Relaxed structures: In(101) on N-ended TaN(0001) (tungsten carbide structure)

The metal film is strained to fit the substrate, and the learned potential PET-MAD placed it. DFT then relaxed the substrate's upper half and the film's two nearest planes, with the rest of the film rigid.

The strained film alone (28 In atoms), relaxed in r2SCAN+rVV10:
28
Lattice="-4.3947 7.6119 0 -8.7895 0 0 0 0 28.1507" pbc="T T F"
In -4.289 0.016 14.638
In -3.631 3.254 14.631
In -9.288 4.391 14.649
In -6.112 5.477 14.629
In -1.112 1.114 14.658
In -6.803 2.225 14.672
In -11.784 6.541 14.668
In -6.088 0.382 17.276
In -2.954 1.46 17.276
In -8.591 2.565 17.306
In -5.454 3.643 17.266
In -11.135 4.729 17.3
In -7.994 5.825 17.277
In -4.863 6.898 17.287
In -7.872 0.885 19.864
In -4.733 1.973 19.864
In -10.383 3.06 19.864
In -7.244 4.147 19.864
In -4.105 5.235 19.864
In -9.755 6.322 19.864
In -6.616 7.41 19.864
In -4.227 0.019 22.564
In -1.088 1.107 22.564
In -6.738 2.194 22.564
In -3.599 3.282 22.564
In -9.25 4.369 22.564
In -6.111 5.457 22.564
In -11.761 6.544 22.564

The substrate's slab alone (27 N and 27 Ta atoms), relaxed in r2SCAN+rVV10:
54
Lattice="-4.3947 7.6119 0 -8.7895 0 0 0 0 28.1507" pbc="T T F"
Ta -10.25 2.534 5.5
Ta -7.32 2.534 5.5
Ta -4.39 2.534 5.5
Ta -11.715 5.072 5.5
Ta -8.785 5.072 5.5
Ta -5.855 5.072 5.5
Ta -13.18 7.609 5.5
Ta -10.25 7.609 5.5
Ta -7.32 7.609 5.5
N -8.79 1.692 6.962
N -5.86 1.692 6.962
N -2.93 1.692 6.962
N -10.255 4.23 6.962
N -7.325 4.23 6.962
N -4.395 4.23 6.962
N -11.72 6.767 6.962
N -8.79 6.767 6.962
N -5.86 6.767 6.962
Ta -5.86 0 8.377
Ta -2.93 0 8.377
Ta 0 0 8.377
Ta -7.325 2.537 8.377
Ta -4.395 2.537 8.377
Ta -1.465 2.537 8.377
Ta -8.79 5.075 8.377
Ta -5.86 5.075 8.377
Ta -2.93 5.075 8.377
N -8.79 1.692 9.773
N -5.86 1.692 9.773
N -2.93 1.692 9.773
N -10.255 4.229 9.773
N -7.325 4.229 9.773
N -4.395 4.229 9.773
N -11.72 6.766 9.773
N -8.79 6.766 9.773
N -5.86 6.766 9.773
Ta -8.788 0.001 11.346
Ta -5.858 0.001 11.346
Ta -2.929 0.001 11.346
Ta -10.253 2.538 11.346
Ta -7.323 2.538 11.346
Ta -4.393 2.538 11.346
Ta -11.718 5.075 11.346
Ta -8.788 5.075 11.346
Ta -5.858 5.075 11.346
N -8.786 1.691 12.383
N -5.856 1.691 12.383
N -2.926 1.691 12.383
N -10.251 4.228 12.383
N -7.321 4.228 12.383
N -4.391 4.228 12.383
N -11.715 6.766 12.383
N -8.786 6.766 12.383
N -5.856 6.766 12.383

The strained film alone (28 In atoms), relaxed in r2SCAN+rVV10:
28
Lattice="-4.3947 7.6119 0 -8.7895 0 0 0 0 28.1507" pbc="T T F"
In -3.297 0.363 14.859
In -8.948 1.45 14.859
In -5.809 2.537 14.859
In -2.67 3.625 14.859
In -8.32 4.712 14.859
In -5.181 5.8 14.859
In -10.831 6.887 14.859
In -5.28 0.627 17.507
In -2.141 1.714 17.507
In -7.792 2.802 17.507
In -4.652 3.889 17.507
In -10.303 4.977 17.507
In -7.164 6.064 17.507
In -12.814 7.152 17.507
In -7.233 0.88 20.097
In -4.094 1.968 20.097
In -9.745 3.055 20.097
In -6.605 4.143 20.097
In -3.466 5.23 20.097
In -9.117 6.317 20.097
In -5.978 7.405 20.097
In -3.588 0.015 22.796
In -9.239 1.102 22.796
In -6.1 2.189 22.796
In -2.961 3.277 22.796
In -8.611 4.364 22.796
In -5.472 5.452 22.796
In -11.122 6.539 22.796
